Relaxed structures from a DFT study of the reaction O-MoCl4* + AlEt3 → O-MoEtCl3* + AlEt2Cl (ligand swap with a co-reactant; following O-H* + MoCl5 → O-MoCl4* + HCl; the grafted Mo is bonded to one O of the surface) on α-cristobalite SiO2(101) with 4.9 single silanols per nm²

They can include metastable forms and reference structures, such as a clean host or a free molecule. Learned potentials proposed many of the starting structures, and made any amorphous part.

A slab (C2Cl3H20MoO64Si32, net moment 1 μB), relaxed in r2SCAN+rVV10 with the first 40 atoms held:
122
Lattice="12.8567 0 0 -2.0524 12.6918 0 0 0 30" pbc="T T F"
H 7.08 2.814 6
H 3.353 5.987 6
H -0.375 9.16 6
H 8.755 12.333 6
H 1.73 0.184 6.474
H 10.859 3.357 6.474
H 7.132 6.53 6.474
H 3.405 9.703 6.474
O 5.86 1.102 7.332
O 2.133 4.275 7.332
O 11.262 7.448 7.332
O 7.535 10.621 7.332
Si 6.589 2.542 7.355
Si 2.862 5.715 7.355
Si -0.866 8.888 7.355
Si 8.264 12.061 7.355
Si 2.254 0.294 7.843
O 9.266 0.518 7.774
Si 11.383 3.467 7.843
O 5.539 3.691 7.774
Si 7.656 6.64 7.843
O 1.812 6.864 7.774
Si 3.929 9.813 7.843
O 10.942 10.037 7.774
O 0 2.816 7.898
O 9.129 5.989 7.898
O 5.402 9.162 7.898
O 1.675 12.335 7.898
Si 5.232 0.017 8.345
O 2.383 1.84 8.29
Si 1.505 3.19 8.345
O 11.512 5.013 8.29
Si 10.634 6.363 8.345
O 7.785 8.186 8.29
Si 6.907 9.536 8.345
O 4.058 11.358 8.29
O 7.806 2.577 8.414
O 4.078 5.75 8.414
O 0.351 8.923 8.414
O 9.48 12.096 8.414
Si 1.649 8.063 8.849
Si 10.775 11.24 8.842
Si 9.106 1.718 8.852
O 10.408 2.674 8.863
Si 5.378 4.893 8.853
O 6.68 5.848 8.863
O 2.949 9.023 8.867
O -0.77 12.185 8.867
O 5.252 0.63 9.844
O 1.543 3.827 9.825
O 10.655 7.009 9.824
O 6.95 10.166 9.826
O 8.926 1.131 10.343
O 1.448 7.479 10.342
O 10.528 10.669 10.329
O 5.192 4.322 10.351
O 0.162 2.117 11.248
Si 4.655 0.401 11.323
Si 0.918 3.547 11.282
O 9.286 5.323 11.279
Si 10.039 6.753 11.293
O 5.506 8.517 11.27
Si 6.321 9.916 11.286
O 1.815 11.667 11.319
O -0.124 4.728 11.641
O 5.316 11.131 11.625
O 3.637 1.589 11.703
O 9.015 7.941 11.67
Si 11.084 10.838 11.831
Si 9.464 1.333 11.859
Si 5.731 4.518 11.869
Si 1.984 7.625 11.86
O -0.305 10.154 11.915
O 10.936 0.694 12.04
O 7.199 3.877 12.042
O 3.463 7.023 12.025
O 9.596 2.895 12.232
O 5.854 6.079 12.264
O 2.086 9.195 12.277
Si 1.207 10.535 12.278
O -1.584 12.383 12.26
O 5.83 0.396 12.432
Si 12.472 1.067 12.361
O 2.093 3.587 12.387
Si 8.732 4.255 12.371
O 11.24 6.778 12.378
Si 4.992 7.437 12.368
O 7.489 9.917 12.398
O 8.428 0.572 12.838
Si 3.419 2.764 12.808
O 4.704 3.742 12.845
Si -0.336 5.875 12.764
O 0.966 6.841 12.839
Si 8.813 9.082 12.809
O 10.095 10.072 12.843
Si 5.122 12.245 12.78
O -0.221 1.741 13.83
O 1.256 11.15 13.812
O 8.836 4.867 13.866
O 5.22 8.015 13.865
H 4.918 8.902 14.095
H 9.716 5.033 14.224
O -0.688 5.208 14.203
O 4.95 11.416 14.16
O 3.076 2.165 14.269
O 8.689 8.467 14.295
H 0.545 1.475 14.355
H -0.319 4.34 14.395
H 7.883 7.986 14.506
H 0.247 8.538 14.731
H -1.112 9.705 14.747
H 3.742 1.748 14.824
H 4.567 11.823 14.945
C -0.525 9.006 15.347
H -1.222 8.205 15.623
Mo 1.227 11.076 15.62
Cl 2.903 9.536 15.997
Cl -0.553 12.477 16.094
Cl 4.703 0.02 16.41
C 0.031 9.633 16.622
H 0.628 8.935 17.201
H -0.745 10.094 17.226

A molecule (AlC4ClH10), relaxed in r2SCAN+rVV10:
16
AlC4ClH10
Cl 1.857 0.659 -1.362
Al 0.216 0.074 -0.165
C -1.39 2.314 -1.273
C -1.427 1.109 -0.326
H -1.144 2.014 -2.293
H -2.349 2.837 -1.307
H -0.631 3.038 -0.971
H -1.718 1.427 0.683
H -2.225 0.416 -0.626
C 1.834 -2.151 0.958
C 0.469 -1.455 1.017
H 2.041 -2.541 -0.04
H 2.645 -1.462 1.198
H 1.896 -2.989 1.658
H 0.261 -1.116 2.041
H -0.334 -2.174 0.808

A slab (AlC6Cl4H30MoO64Si32, net moment 1 μB), relaxed in r2SCAN+rVV10 with the first 40 atoms held:
138
Lattice="12.8567 0 0 -2.0524 12.6918 0 0 0 30" pbc="T T F"
H 7.08 2.814 6
H 3.353 5.987 6
H -0.375 9.16 6
H 8.755 12.333 6
H 1.73 0.184 6.474
H 10.859 3.357 6.474
H 7.132 6.53 6.474
H 3.405 9.703 6.474
O 5.86 1.102 7.332
O 2.133 4.275 7.332
O 11.262 7.448 7.332
O 7.535 10.621 7.332
Si 6.589 2.542 7.355
Si 2.862 5.715 7.355
Si -0.866 8.888 7.355
Si 8.264 12.061 7.355
Si 2.254 0.294 7.843
O 9.266 0.518 7.774
Si 11.383 3.467 7.843
O 5.539 3.691 7.774
Si 7.656 6.64 7.843
O 1.812 6.864 7.774
Si 3.929 9.813 7.843
O 10.942 10.037 7.774
O 0 2.816 7.898
O 9.129 5.989 7.898
O 5.402 9.162 7.898
O 1.675 12.335 7.898
Si 5.232 0.017 8.345
O 2.383 1.84 8.29
Si 1.505 3.19 8.345
O 11.512 5.013 8.29
Si 10.634 6.363 8.345
O 7.785 8.186 8.29
Si 6.907 9.536 8.345
O 4.058 11.358 8.29
O 7.806 2.577 8.414
O 4.078 5.75 8.414
O 0.351 8.923 8.414
O 9.48 12.096 8.414
Si 9.109 1.723 8.838
Si 5.378 4.89 8.849
Si 10.774 11.237 8.845
O 10.41 2.676 8.865
O 6.678 5.849 8.863
Si 1.65 8.062 8.855
O 2.951 9.023 8.865
O -0.772 12.185 8.867
O 1.547 3.834 9.819
O 10.673 7.021 9.817
O 6.911 10.177 9.831
O 5.255 0.618 9.855
O 8.932 1.133 10.33
O 5.205 4.272 10.328
O 1.473 7.474 10.349
O 10.511 10.654 10.325
O 9.324 5.298 11.227
Si 4.672 0.377 11.343
O 0.261 2.098 11.287
Si 0.973 3.55 11.297
Si 10.071 6.731 11.283
O 5.56 8.479 11.298
Si 6.351 9.881 11.312
O 1.872 11.637 11.363
O -0.094 4.7 11.672
O 9.027 7.896 11.678
Si 9.556 1.347 11.804
O 3.674 1.563 11.764
Si 5.788 4.47 11.827
O -0.262 10.103 11.807
Si -1.724 10.788 11.81
O 5.328 11.061 11.764
Si 2.005 7.624 11.873
O 11.008 0.678 11.954
O 7.259 3.823 11.978
O 3.489 7.01 12.037
O 9.68 2.896 12.212
O 5.92 6.038 12.172
O -1.537 12.333 12.24
Si 8.779 4.239 12.327
O 2.107 9.185 12.296
Si 1.207 10.52 12.324
O 5.887 0.385 12.435
Si 12.543 1.022 12.353
O 2.181 3.629 12.36
O 11.262 6.747 12.371
Si 5.031 7.368 12.361
O 7.561 9.922 12.378
O 8.538 0.576 12.808
Si 3.471 2.778 12.833
O 4.79 3.714 12.841
Si -0.308 5.862 12.782
O 0.994 6.822 12.843
Si 8.865 9.051 12.802
O 10.158 10.02 12.843
Si 5.203 12.309 12.762
O -0.227 1.64 13.847
O 8.855 4.868 13.815
O 1.062 11.165 13.806
O 5.306 7.881 13.871
H 9.727 5.005 14.203
O -0.689 5.213 14.22
O 3.107 2.268 14.311
H 4.613 8.363 14.346
O 8.676 8.471 14.298
H 0.435 1.257 14.449
H 7.816 11.245 14.397
O 5.188 11.789 14.354
H -0.223 4.419 14.5
H 7.894 7.933 14.46
H 4.506 11.084 14.64
H 10.588 0.177 14.889
H 3.733 1.826 14.894
H 7.662 2.142 15.02
H 10.16 2.349 15.124
C 8.256 11.858 15.184
Cl 3.314 9.822 15.35
Mo 1.318 11.284 15.648
H 10.03 10.858 15.709
Al 6.17 12.464 15.812
C 8.202 1.729 15.88
C 9.558 2.43 16.033
Cl -0.565 12.656 15.989
H 9.438 3.495 16.244
C 9.094 11.175 16.193
Cl 4.8 0.268 16.336
H 8.629 10.271 16.581
H 7.575 1.962 16.753
H 10.151 2.004 16.848
Cl 0.462 9.679 16.98
H 9.388 11.835 17.009
H 6.287 10.238 17.11
C 5.93 11.247 17.336
H 4.843 11.158 17.454
C 6.556 11.782 18.626
H 7.644 11.841 18.563
H 8.242 0.091 18.868
H 6.322 11.141 19.481

A slab (AlC6Cl4H30MoO64Si32, net moment 1 μB), relaxed in r2SCAN+rVV10 with the first 40 atoms held:
138
Lattice="12.8567 0 0 -2.0524 12.6918 0 0 0 30" pbc="T T F"
H 7.08 2.814 6
H 3.353 5.987 6
H -0.375 9.16 6
H 8.755 12.333 6
H 1.73 0.184 6.474
H 10.859 3.357 6.474
H 7.132 6.53 6.474
H 3.405 9.703 6.474
O 5.86 1.102 7.332
O 2.133 4.275 7.332
O 11.262 7.448 7.332
O 7.535 10.621 7.332
Si 6.589 2.542 7.355
Si 2.862 5.715 7.355
Si -0.866 8.888 7.355
Si 8.264 12.061 7.355
Si 2.254 0.294 7.843
O 9.266 0.518 7.774
Si 11.383 3.467 7.843
O 5.539 3.691 7.774
Si 7.656 6.64 7.843
O 1.812 6.864 7.774
Si 3.929 9.813 7.843
O 10.942 10.037 7.774
O 0 2.816 7.898
O 9.129 5.989 7.898
O 5.402 9.162 7.898
O 1.675 12.335 7.898
Si 5.232 0.017 8.345
O 2.383 1.84 8.29
Si 1.505 3.19 8.345
O 11.512 5.013 8.29
Si 10.634 6.363 8.345
O 7.785 8.186 8.29
Si 6.907 9.536 8.345
O 4.058 11.358 8.29
O 7.806 2.577 8.414
O 4.078 5.75 8.414
O 0.351 8.923 8.414
O 9.48 12.096 8.414
Si 9.109 1.722 8.841
Si 10.779 11.24 8.843
O 10.409 2.677 8.866
Si 5.377 4.89 8.854
O 6.678 5.848 8.863
Si 1.65 8.062 8.854
O 2.951 9.022 8.864
O -0.772 12.191 8.865
O 5.246 0.653 9.832
O 1.53 3.848 9.814
O 10.669 7.002 9.824
O 6.89 10.168 9.841
O 8.95 1.119 10.334
O 5.202 4.283 10.34
O 1.466 7.465 10.342
O 10.553 10.663 10.329
Si 4.631 0.384 11.298
O 0.225 2.117 11.266
Si 0.933 3.572 11.282
O 9.274 5.315 11.254
Si 10.046 6.735 11.286
O 5.528 8.46 11.287
Si 6.313 9.867 11.318
O 1.865 11.627 11.279
O 3.606 1.552 11.713
O -0.133 4.721 11.664
O 9.027 7.927 11.654
Si 9.544 1.344 11.82
Si -1.709 10.821 11.823
O 5.304 11.056 11.79
Si 5.747 4.456 11.858
Si 1.997 7.618 11.867
O -0.247 10.15 11.896
O 11 0.696 12.029
O 7.223 3.823 12.03
O 3.469 6.986 12.04
O 9.647 2.898 12.206
O 5.875 6.02 12.236
O -1.527 12.371 12.24
O 2.129 9.18 12.264
Si 1.261 10.533 12.315
O 5.857 0.429 12.371
Si 12.543 1.052 12.364
O 2.135 3.639 12.354
Si 8.75 4.24 12.351
O 11.224 6.756 12.39
Si 4.998 7.369 12.375
O 7.506 9.878 12.402
Si 5.144 12.333 12.744
O 8.516 0.56 12.81
Si 3.405 2.746 12.805
O 4.735 3.668 12.841
Si -0.333 5.881 12.783
O 0.974 6.827 12.832
Si 8.855 9.073 12.783
O 10.121 10.072 12.813
O 8.872 4.839 13.848
O 1.417 11.215 13.781
O -0.183 1.677 13.857
O 5.129 7.98 13.87
H 9.758 4.908 14.223
O -0.715 5.231 14.223
H 0.682 1.604 14.285
O 2.98 2.174 14.251
H 5.991 7.922 14.294
O 8.589 8.459 14.26
H 7.846 11.12 14.378
O 4.999 11.936 14.369
H -0.187 4.497 14.549
H 3.583 1.613 14.769
H 9.359 8.259 14.801
H 4.086 12.123 14.763
H 8.575 12.674 14.824
H 7.555 2.262 15.121
Cl -0.481 9.254 15.203
C 8.067 11.781 15.22
H 10.069 2.453 15.371
Mo 1.022 11.004 15.607
Al 6.288 12.582 15.617
H 9.872 10.757 15.825
Cl 4.732 0.178 15.913
C 8.066 1.792 15.971
C 9.401 2.509 16.235
C 8.924 11.092 16.26
H 9.255 3.569 16.464
Cl -0.566 12.386 16.452
H 8.431 10.209 16.673
H 7.389 1.937 16.82
Cl 2.373 9.73 16.905
H 5.93 10.321 16.91
H 9.942 2.069 17.079
H 4.662 11.625 17.089
H 9.183 11.758 17.085
C 5.705 11.328 17.255
C 6.321 11.763 18.539
H 7.393 11.565 18.57
H 8.195 0.127 18.747
H 5.876 11.196 19.369

A slab (AlC6Cl4H30MoO64Si32, net moment 1 μB), relaxed in r2SCAN+rVV10 with the first 40 atoms held:
138
Lattice="12.8567 0 0 -2.0524 12.6918 0 0 0 30" pbc="T T F"
H 7.08 2.814 6
H 3.353 5.987 6
H -0.375 9.16 6
H 8.755 12.333 6
H 1.73 0.184 6.474
H 10.859 3.357 6.474
H 7.132 6.53 6.474
H 3.405 9.703 6.474
O 5.86 1.102 7.332
O 2.133 4.275 7.332
O 11.262 7.448 7.332
O 7.535 10.621 7.332
Si 6.589 2.542 7.355
Si 2.862 5.715 7.355
Si -0.866 8.888 7.355
Si 8.264 12.061 7.355
Si 2.254 0.294 7.843
O 9.266 0.518 7.774
Si 11.383 3.467 7.843
O 5.539 3.691 7.774
Si 7.656 6.64 7.843
O 1.812 6.864 7.774
Si 3.929 9.813 7.843
O 10.942 10.037 7.774
O 0 2.816 7.898
O 9.129 5.989 7.898
O 5.402 9.162 7.898
O 1.675 12.335 7.898
Si 5.232 0.017 8.345
O 2.383 1.84 8.29
Si 1.505 3.19 8.345
O 11.512 5.013 8.29
Si 10.634 6.363 8.345
O 7.785 8.186 8.29
Si 6.907 9.536 8.345
O 4.058 11.358 8.29
O 7.806 2.577 8.414
O 4.078 5.75 8.414
O 0.351 8.923 8.414
O 9.48 12.096 8.414
Si 9.109 1.722 8.838
Si 1.649 8.063 8.849
Si 10.78 11.239 8.84
O 10.408 2.677 8.866
Si 5.377 4.89 8.854
O 6.679 5.848 8.863
O 2.951 9.021 8.865
O -0.773 12.193 8.864
O 5.259 0.647 9.834
O 1.508 3.837 9.824
O 10.668 7.003 9.825
O 6.911 10.164 9.844
O 8.943 1.11 10.324
O 5.202 4.288 10.342
O 1.455 7.461 10.333
O 10.566 10.644 10.318
Si 4.649 0.383 11.304
O 0.235 2.128 11.333
Si 0.951 3.578 11.316
O 9.313 5.302 11.274
Si 10.076 6.727 11.298
O 5.569 8.441 11.279
Si 6.337 9.856 11.321
O 1.859 11.64 11.29
O 3.637 1.559 11.714
O -0.107 4.727 11.727
O 9.05 7.911 11.686
Si 9.552 1.316 11.805
Si 2.032 7.631 11.835
Si -1.684 10.813 11.805
O 5.318 11.036 11.786
Si 5.772 4.448 11.853
O -0.228 10.125 11.888
O 11.004 0.649 11.988
O 7.249 3.81 11.99
O 3.495 6.971 11.965
O 9.67 2.869 12.197
O 5.903 6.008 12.246
O 2.182 9.193 12.218
O -1.496 12.365 12.202
Si 8.773 4.21 12.343
Si 1.277 10.522 12.31
O 5.872 0.405 12.381
Si 12.536 1.02 12.372
O 2.181 3.646 12.355
O 11.267 6.759 12.385
Si 5.013 7.351 12.351
O 7.521 9.867 12.419
Si 5.162 12.309 12.748
O 8.526 0.539 12.799
Si 3.441 2.746 12.813
Si -0.275 5.919 12.812
O 1.02 6.88 12.841
Si 8.883 9.076 12.794
O 10.134 10.091 12.802
O 4.777 3.66 12.85
O 5.069 7.971 13.846
O 1.419 11.153 13.798
O 12.565 1.543 13.902
O 8.864 4.783 13.854
H 0.564 1.681 14.327
O 3.028 2.164 14.259
H 9.729 4.784 14.278
O -0.537 5.277 14.28
O 8.659 8.502 14.295
H 5.878 7.879 14.357
O 4.997 11.861 14.358
H 7.597 10.884 14.61
H 8.302 12.589 14.554
H 4.061 11.987 14.721
H 3.627 1.591 14.765
H 9.454 8.353 14.817
H -0.129 5.714 15.031
C 8.077 11.705 15.145
H 7.664 2.058 15.155
H 10.188 2.159 15.214
Cl -0.626 9.294 15.212
Mo 0.985 10.977 15.622
H 9.957 11.019 15.8
Cl 4.773 0.065 15.939
Al 6.077 12.358 15.851
C 8.214 1.62 15.998
H 5.063 9.351 16.011
C 9.59 2.279 16.121
C 9.004 11.359 16.241
H 9.503 3.352 16.311
H 6.794 9.274 16.337
Cl -0.527 12.42 16.495
C 5.824 9.543 16.769
H 7.612 1.85 16.888
H 10.174 1.859 16.945
Cl 2.211 9.602 16.929
H 8.635 10.547 16.868
H 9.259 12.221 16.858
C 5.785 10.999 17.234
H 5.637 8.848 17.592
H 4.794 11.228 17.649
H 6.502 11.173 18.044

A slab (AlC6Cl4H30MoO64Si32, net moment 1 μB), relaxed in r2SCAN+rVV10 with the first 40 atoms held:
138
Lattice="12.8567 0 0 -2.0524 12.6918 0 0 0 30" pbc="T T F"
H 7.08 2.814 6
H 3.353 5.987 6
H -0.375 9.16 6
H 8.755 12.333 6
H 1.73 0.184 6.474
H 10.859 3.357 6.474
H 7.132 6.53 6.474
H 3.405 9.703 6.474
O 5.86 1.102 7.332
O 2.133 4.275 7.332
O 11.262 7.448 7.332
O 7.535 10.621 7.332
Si 6.589 2.542 7.355
Si 2.862 5.715 7.355
Si -0.866 8.888 7.355
Si 8.264 12.061 7.355
Si 2.254 0.294 7.843
O 9.266 0.518 7.774
Si 11.383 3.467 7.843
O 5.539 3.691 7.774
Si 7.656 6.64 7.843
O 1.812 6.864 7.774
Si 3.929 9.813 7.843
O 10.942 10.037 7.774
O 0 2.816 7.898
O 9.129 5.989 7.898
O 5.402 9.162 7.898
O 1.675 12.335 7.898
Si 5.232 0.017 8.345
O 2.383 1.84 8.29
Si 1.505 3.19 8.345
O 11.512 5.013 8.29
Si 10.634 6.363 8.345
O 7.785 8.186 8.29
Si 6.907 9.536 8.345
O 4.058 11.358 8.29
O 7.806 2.577 8.414
O 4.078 5.75 8.414
O 0.351 8.923 8.414
O 9.48 12.096 8.414
Si 1.649 8.063 8.849
Si 10.775 11.24 8.844
Si 9.108 1.718 8.853
O 10.408 2.676 8.863
Si 5.378 4.893 8.855
O 6.68 5.848 8.863
O 2.949 9.023 8.867
O -0.77 12.185 8.867
O 5.244 0.624 9.848
O 1.539 3.845 9.815
O 10.652 7.005 9.825
O 6.954 10.166 9.825
O 8.938 1.133 10.349
O 1.444 7.475 10.34
O 10.53 10.678 10.335
O 5.189 4.328 10.356
O 0.173 2.111 11.218
Si 4.657 0.408 11.333
Si 0.9 3.557 11.262
O 9.26 5.336 11.285
Si 10.027 6.759 11.292
O 5.492 8.525 11.264
Si 6.312 9.921 11.279
O 1.822 11.673 11.362
O -0.162 4.716 11.626
O 5.312 11.145 11.602
O 3.637 1.598 11.704
O 9.013 7.958 11.657
Si 11.079 10.85 11.841
Si 9.462 1.344 11.87
Si 5.714 4.527 11.879
Si 1.972 7.614 11.862
O -0.307 10.176 11.919
O 3.456 7.022 12.028
O 10.94 0.725 12.078
O 7.179 3.883 12.065
O 9.576 2.908 12.239
O 5.843 6.088 12.273
O 2.071 9.184 12.279
Si 1.205 10.53 12.3
O -1.588 12.397 12.266
O 5.839 0.414 12.434
Si 12.484 1.089 12.357
O 2.077 3.61 12.366
Si 8.714 4.267 12.381
O 11.226 6.776 12.379
Si 4.981 7.447 12.367
O 7.471 9.921 12.399
O 8.433 0.565 12.842
Si 3.393 2.779 12.796
Si -0.354 5.863 12.756
O 0.959 6.809 12.825
Si 8.804 9.093 12.801
O 10.075 10.091 12.842
Si 5.122 12.245 12.772
O 4.678 3.754 12.853
O -0.176 1.79 13.814
O 8.828 4.88 13.875
O 5.208 8.039 13.861
O 1.28 11.111 13.855
H 4.942 8.944 14.063
O 4.944 11.399 14.143
H 0.701 1.7 14.214
O 2.994 2.179 14.248
H 9.712 5.069 14.212
O -0.702 5.18 14.191
H -0.395 4.278 14.333
O 8.665 8.46 14.281
H 7.841 8.002 14.478
H 3.609 1.642 14.762
Cl -0.377 9.046 14.931
H 4.457 11.782 14.882
Mo 1.117 10.951 15.662
Cl 2.814 9.423 16.011
Cl -0.645 12.399 16.004
Cl 4.673 0.03 16.084
H 9.704 10.331 16.052
H 0.506 6.499 16.46
Al -1.133 9.191 17.021
H 8.825 8.196 17.09
C 9.972 10.059 17.079
C 0.484 6.708 17.531
H 7.904 9.589 17.636
H 9.989 11 17.635
H 11.189 6.879 17.694
C 8.895 9.127 17.657
H 1.396 11.093 17.708
H 1.397 7.261 17.766
C -0.776 7.479 17.924
C 0.597 10.328 17.867
H 0.55 5.748 18.052
H 1.137 9.443 18.201
H 9.103 8.854 18.696
H -0.81 11.801 18.664
H -0.81 7.64 19.01
C -0.272 10.911 18.983
H -0.999 10.194 19.373
H 0.377 11.179 19.823

A slab (C2Cl3H20MoO64Si32, net moment 1 μB), relaxed in r2SCAN+rVV10 with the first 40 atoms held:
122
Lattice="12.8567 0 0 -2.0524 12.6918 0 0 0 30" pbc="T T F"
H 7.08 2.814 6
H 3.353 5.987 6
H -0.375 9.16 6
H 8.755 12.333 6
H 1.73 0.184 6.474
H 10.859 3.357 6.474
H 7.132 6.53 6.474
H 3.405 9.703 6.474
O 5.86 1.102 7.332
O 2.133 4.275 7.332
O 11.262 7.448 7.332
O 7.535 10.621 7.332
Si 6.589 2.542 7.355
Si 2.862 5.715 7.355
Si -0.866 8.888 7.355
Si 8.264 12.061 7.355
Si 2.254 0.294 7.843
O 9.266 0.518 7.774
Si 11.383 3.467 7.843
O 5.539 3.691 7.774
Si 7.656 6.64 7.843
O 1.812 6.864 7.774
Si 3.929 9.813 7.843
O 10.942 10.037 7.774
O 0 2.816 7.898
O 9.129 5.989 7.898
O 5.402 9.162 7.898
O 1.675 12.335 7.898
Si 5.232 0.017 8.345
O 2.383 1.84 8.29
Si 1.505 3.19 8.345
O 11.512 5.013 8.29
Si 10.634 6.363 8.345
O 7.785 8.186 8.29
Si 6.907 9.536 8.345
O 4.058 11.358 8.29
O 7.806 2.577 8.414
O 4.078 5.75 8.414
O 0.351 8.923 8.414
O 9.48 12.096 8.414
Si 1.651 8.064 8.846
Si 10.774 11.238 8.845
Si 9.107 1.72 8.853
O 10.409 2.675 8.864
Si 5.377 4.894 8.852
O 6.681 5.847 8.864
O 2.95 9.025 8.866
O -0.771 12.184 8.868
O 5.255 0.627 9.845
O 1.511 3.825 9.828
O 10.684 7.005 9.821
O 6.95 10.173 9.823
O 1.466 7.474 10.338
O 10.526 10.654 10.33
O 8.925 1.151 10.352
O 5.176 4.336 10.354
Si 4.646 0.405 11.321
O 0.185 2.113 11.303
Si 0.911 3.56 11.304
O 9.271 5.327 11.254
Si 10.059 6.74 11.28
O 5.524 8.506 11.261
Si 6.318 9.917 11.279
O 1.783 11.685 11.313
O 9.029 7.933 11.627
O 5.307 11.124 11.624
O 3.646 1.607 11.695
O -0.131 4.734 11.685
Si 11.075 10.816 11.838
Si 9.456 1.34 11.873
Si 5.731 4.517 11.866
Si 1.999 7.642 11.854
O -0.309 10.14 11.928
O 10.926 0.7 12.05
O 7.2 3.872 12.005
O 3.477 7.038 12.042
O 2.107 9.218 12.246
O 9.579 2.898 12.28
O 5.87 6.076 12.281
Si 1.202 10.541 12.274
O -1.608 12.361 12.262
O 5.816 0.38 12.436
Si 12.463 1.055 12.393
O 2.118 3.62 12.372
Si 8.728 4.265 12.355
O 11.23 6.754 12.39
Si 5.009 7.438 12.37
O 7.493 9.922 12.386
O 8.415 0.568 12.836
Si 3.422 2.777 12.804
Si -0.311 5.898 12.805
O 0.972 6.885 12.833
Si 8.799 9.054 12.773
O 10.093 10.026 12.849
Si 5.113 12.238 12.781
O 4.72 3.74 12.857
O 1.264 11.14 13.812
O 12.569 1.666 13.885
O 8.948 4.859 13.851
O 5.263 8.038 13.86
H 8.725 5.779 14.033
H 4.861 8.881 14.107
O 8.563 8.321 14.205
O 4.957 11.408 14.162
H 0.583 1.739 14.295
O 3.05 2.167 14.254
O -0.455 5.319 14.304
H 11.661 4.733 14.485
H 7.648 8.325 14.51
H 0.279 8.528 14.728
H 3.695 1.717 14.81
H -1.072 9.706 14.773
H 4.549 11.807 14.939
C -0.482 8.996 15.358
H -1.177 8.193 15.632
Mo 1.267 11.057 15.621
Cl 2.955 9.513 15.973
Cl -0.483 12.453 16.151
Cl 4.766 0.001 16.376
C 0.093 9.602 16.633
H 0.701 8.895 17.191
H -0.671 10.056 17.258
